Relaxed point defects in Ta3Si2Ge4 (C222)

Each is one defect in a periodic cell, named by the atoms that it adds and removes. Nearby atoms may have rearranged, and its site needn't be the most stable one. Unless it was free, the lattice is the bulk crystal's, which may come from another functional.

One interstitial H atom (Ge4HSi2Ta3), relaxed in r2SCAN with the lattice free:
10
Lattice="-2.4501 -4.321 -0.0137 -4.933 0.0192 0.0137 0.0185 -0.0323 -6.7005" pbc="T T T"
Ge -6.034 -3.58 -5.663
Ta -3.57 -2.18 -5.613
Ge -1.1 -0.778 -5.622
Si -2.354 -3.18 -3.496
Ta -4.823 -4.255 -3.404
Si -4.748 -1.4 -3.421
H -2.277 -1.692 -2.656
Ta -6.044 -2.146 -1.251
Ge -3.555 -3.585 -1.181
Ge -3.685 -0.668 -1.15
